Relaxed point defects in ZnAl7Co8 (Pm-3m)

Each is one defect in a periodic cell, named by the atoms that it adds and removes. Nearby atoms may have rearranged, and its site needn't be the most stable one. Unless it was free, the lattice is the bulk crystal's, which may come from another functional.

One Co vacancy (Al28Co31Zn4, net moment 1.1 μB), relaxed in r2SCAN:
63
Lattice="5.7569 5.6244 5.6244 5.7569 -5.6244 5.6244 5.7569 -5.6244 -5.6244" pbc="T T T"
Al 5.784 -5.599 -2.846
Al 5.786 -2.838 -2.838
Al 8.606 -2.839 -2.839
Co 10.081 -9.841 -1.394
Co 7.202 -7.02 -1.427
Co 10.068 -7.038 -1.411
Co 4.324 -4.213 -1.43
Co 7.2 -4.217 -1.375
Co 1.442 -1.396 -1.396
Co 4.31 -1.412 -1.412
Co 7.203 -1.427 -1.427
Al 8.641 -5.629 0.002
Zn 11.506 -5.62 -0.006
Al 2.883 -2.816 -0.004
Al 5.753 -2.807 0.002
Al 8.64 -2.807 0.001
Al 2.847 0.024 0.024
Zn 5.764 -0.007 -0.007
Al 8.63 -0.004 -0.004
Zn 0.056 0.054 0.054
Co 10.081 -7.054 1.411
Co 7.203 -7.032 1.411
Co 4.313 -4.213 1.412
Co 7.204 -4.212 1.408
Co 10.07 -4.213 1.411
Co 4.3 -1.396 1.411
Co 7.203 -1.412 1.411
Co 10.081 -1.394 1.407
Co 4.346 1.409 1.409
Co 7.2 1.412 1.412
Co 10.025 1.415 1.415
Al 8.64 -5.629 2.809
Al 11.509 -5.623 2.817
Al 2.883 -2.817 2.816
Al 5.753 -2.808 2.809
Al 8.64 -2.808 2.808
Al 11.51 -2.815 2.816
Al 2.851 0.026 2.786
Al 5.763 -0.005 2.819
Al 8.628 -0.005 2.817
Al 5.762 2.818 2.818
Al 8.625 2.818 2.818
Co 7.205 -4.212 4.172
Co 10.057 -4.214 4.229
Co 12.959 -4.213 4.212
Co 7.202 -1.427 4.229
Co 10.068 -1.411 4.211
Co 4.298 1.412 4.196
Co 7.203 1.411 4.217
Co 4.314 4.215 4.215
Al 11.52 -2.806 5.619
Al 14.385 -2.807 5.619
Al 8.641 0.002 5.62
Zn 11.506 -0.006 5.629
Al 5.753 2.811 5.621
Al 5.784 -2.846 5.65
Al 8.608 -2.839 5.65
Co 7.2 -1.375 7.032
Co 10.055 -1.428 7.036
Co 7.204 1.408 7.037
Co 7.205 4.172 7.037
Al 8.64 0.001 8.441
Al 11.51 -0.004 8.435

One Zn vacancy (Al28Co32Zn3, net moment 3 μB), relaxed in r2SCAN:
63
Lattice="5.7569 5.6244 5.6244 5.7569 -5.6244 5.6244 5.7569 -5.6244 -5.6244" pbc="T T T"
Al 2.913 -2.833 -2.833
Al 5.724 -2.827 -2.827
Co 7.206 -7.033 -1.412
Co 10.074 -7.047 -1.395
Co 4.316 -4.21 -1.367
Co 7.188 -4.213 -1.431
Co 1.419 -1.386 -1.386
Co 4.312 -1.419 -1.42
Co 7.215 -1.408 -1.408
Co 10.087 -1.388 -1.389
Al 8.67 -8.453 0.031
Al 11.472 -8.472 0.032
Zn 5.769 -5.628 0.007
Al 8.63 -5.619 -0.003
Al 2.874 -2.804 0.006
Al 5.77 -2.801 0.004
Al 8.636 -2.816 -0.007
Al 2.883 -0.003 -0.003
Zn 5.762 -0.002 -0.003
Al 8.691 0.038 0.037
Co 11.454 0.041 0.04
Co 12.945 -7.055 1.411
Co 7.22 -7.047 1.417
Co 10.073 -6.991 1.413
Co 4.312 -4.207 1.413
Co 7.208 -4.206 1.412
Co 10.069 -4.211 1.417
Co 4.317 -1.409 1.413
Co 7.241 -1.391 1.412
Co 10.098 -1.428 1.388
Co 12.929 -1.393 1.407
Co 1.445 1.386 1.385
Co 4.311 1.414 1.413
Co 7.18 1.415 1.414
Al 5.765 -5.626 2.801
Al 8.631 -5.618 2.82
Al 11.527 -5.62 2.823
Al 2.883 -2.805 2.812
Al 5.766 -2.801 2.808
Al 8.64 -2.812 2.819
Al 11.523 -2.816 2.823
Al 2.885 -0.007 2.817
Al 5.761 -0.001 2.818
Al 8.67 0.031 2.795
Al 11.472 0.033 2.776
Al 2.882 2.815 2.815
Al 5.757 2.816 2.815
Co 4.341 -4.236 4.196
Co 7.172 -4.216 4.231
Co 10.073 -4.211 4.215
Co 12.998 -4.211 4.233
Co 7.206 -1.412 4.215
Co 10.074 -1.395 4.201
Co 4.312 1.412 4.213
Co 7.22 1.417 4.201
Al 8.641 -2.807 5.617
Al 11.518 -2.806 5.622
Zn 5.769 0.008 5.62
Al 8.63 -0.002 5.629
Al 5.765 2.802 5.623
Co 10.069 -1.411 7.036
Co 7.208 1.413 7.042
Al 8.636 -0.006 8.432

One Al vacancy (Al27Co32Zn4, net moment 3.4 μB), relaxed in r2SCAN:
63
Lattice="5.7569 5.6244 5.6244 5.7569 -5.6244 5.6244 5.7569 -5.6244 -5.6244" pbc="T T T"
Zn 5.757 -5.62 -5.619
Co 10.065 -7.077 -1.412
Co 7.217 -7.016 -1.415
Co 4.311 -4.211 -1.414
Co 7.199 -4.193 -1.432
Co 7.226 -1.422 -1.413
Al 8.67 -5.61 -0.015
Zn 11.46 -5.579 -0.046
Al 2.878 -2.808 0.004
Al 5.75 -2.801 0.003
Al 8.675 -2.842 -0.04
Al 11.486 -2.847 -0.014
Al 2.87 -0.007 -0.005
Zn 5.757 -0.006 -0.004
Al 8.627 0.005 0.007
Co 10.07 -7.025 1.401
Co 4.309 -4.21 1.409
Co 7.217 -4.21 1.392
Co 1.444 -1.411 1.412
Co 4.305 -1.397 1.426
Co 7.201 -1.411 1.411
Co 10.062 -1.426 1.397
Co 1.469 1.413 1.422
Co 7.17 1.412 1.428
Co 10.065 -4.212 1.453
Al 8.633 -8.432 2.808
Al 11.51 -8.432 2.807
Al 5.76 -5.616 2.801
Al 8.624 -5.629 2.814
Al 11.517 -5.628 2.814
Al 14.386 -5.617 2.808
Al 5.76 -2.814 2.807
Al 8.628 -2.808 2.813
Al 11.517 -2.807 2.814
Al 14.385 -2.813 2.808
Al 2.918 0.04 2.842
Al 5.729 0.014 2.847
Al 8.635 -0.004 2.808
Al 11.507 -0.003 2.801
Co 2.94 2.781 2.844
Al 5.71 2.78 2.844
Co 10.061 -7.033 4.212
Co 15.805 -7.017 4.198
Co 7.198 -4.215 4.21
Co 10.064 -4.213 4.217
Co 12.955 -4.21 4.215
Co 15.821 -4.217 4.213
Co 7.189 -1.398 4.218
Co 10.066 -1.409 4.21
Co 7.235 1.412 4.212
Co 7.17 4.196 4.212
Al 5.76 -2.814 5.628
Al 8.629 -2.808 5.617
Al 11.517 -2.801 5.616
Al 14.381 -2.814 5.629
Al 8.635 0 5.624
Zn 11.511 0.001 5.624
Co 10.049 -4.198 7.017
Co 15.818 -4.212 7.033
Co 10.061 -1.424 7.049
Co 12.953 -1.413 7.037
Co 7.189 1.406 7.022
Co 7.225 -1.432 7.057
